Relaxed crystal structures

V2P2O7 (C2/m), relaxed in r2SCAN+rVV10:
{"group": "C2/m", "cell": {"a": 6.533, "b": 8.359, "c": 4.518, "beta": 100.71}, "sites": [["V", "4g", 0, 0.3151, 0], ["P", "4i", 0.2201, 0, 0.4102], ["O", "2c", 0, 0, 0.5], ["O", "4i", 0.3701, 0, 0.7115], ["O", "8j", 0.2328, 0.152, 0.2284]]}

V4O3(PO4)2 (P-1), relaxed in r2SCAN+rVV10:
{"group": "P-1", "cell": {"a": 6.32, "b": 6.31, "c": 5.018, "alpha": 105.82, "beta": 99.28, "gamma": 108.14}, "sites": [["V", "2i", 0.7638, 0.0465, 0.1133], ["V", "2i", 0.3691, 0.7439, 0.3372], ["P", "2i", 0.183, 0.3879, 0.6664], ["O", "1a", 0, 0, 0], ["O", "2i", 0.4777, 0.0522, 0.2632], ["O", "2i", 0.2696, 0.4532, 0.4234], ["O", "2i", 0.9264, 0.2167, 0.5521], ["O", "2i", 0.3325, 0.2664, 0.7893], ["O", "2i", 0.2022, 0.6131, 0.9101]]}

V2O(PO4) (P-1), relaxed in r2SCAN+rVV10:
{"group": "P-1", "cell": {"a": 4.978, "b": 5.579, "c": 6.259, "alpha": 78.6, "beta": 75.21, "gamma": 73.68}, "sites": [["V", "2i", 0.7544, 0.7393, 0.3972], ["V", "2i", 0.4054, 0.6054, 0.1907], ["P", "2i", 0.0465, 0.2015, 0.1554], ["O", "1f", 0.5, 0, 0.5], ["O", "1h", 0.5, 0.5, 0.5], ["O", "2i", 0.2737, 0.2048, 0.9352], ["O", "2i", 0.7468, 0.3, 0.1062], ["O", "2i", 0.083, 0.9314, 0.2779], ["O", "2i", 0.0929, 0.3818, 0.3024]]}

V5O4(PO4)2 (P-1), relaxed in r2SCAN+rVV10:
{"group": "P-1", "cell": {"a": 4.957, "b": 6.288, "c": 6.893, "alpha": 69.23, "beta": 91.59, "gamma": 75.17}, "sites": [["V", "2i", 0.2625, 0.7256, 0.789], ["V", "2i", 0.3133, 1.0039, 0.3376], ["V", "1h", 0.5, 0.5, 0.5], ["P", "2i", 0.0988, 0.2472, 0.8242], ["O", "1e", 0.5, 0.5, 0], ["O", "1b", 0, 0, 0.5], ["O", "2i", 0.4468, 0.2457, 0.4034], ["O", "2i", 0.0822, 0.2342, 0.0509], ["O", "2i", 0.323, 0.0281, 0.8202], ["O", "2i", 0.8038, 0.2565, 0.7363], ["O", "2i", 0.1803, 0.4708, 0.6931]]}

V3O2(PO4) (P-1), relaxed in r2SCAN+rVV10:
{"group": "P-1", "cell": {"a": 5.074, "b": 5.867, "c": 7.416, "alpha": 100.4, "beta": 69.33, "gamma": 89.39}, "sites": [["V", "2i", 0.52, 0.0918, 0.3213], ["V", "2i", 0.0071, 0.1688, 0.6753], ["V", "2i", 0.505, 0.4405, 0.6675], ["P", "2i", 0.1332, 0.2769, 0.0952], ["O", "2i", 0.7391, 0.1206, 0.5186], ["O", "2i", 0.2657, 0.3652, 0.5074], ["O", "2i", 0.2383, 0.0759, 0.165], ["O", "2i", 0.2567, 0.2239, 0.8629], ["O", "2i", 0.8098, 0.2908, 0.1563], ["O", "2i", 0.2355, 0.5098, 0.1654]]}
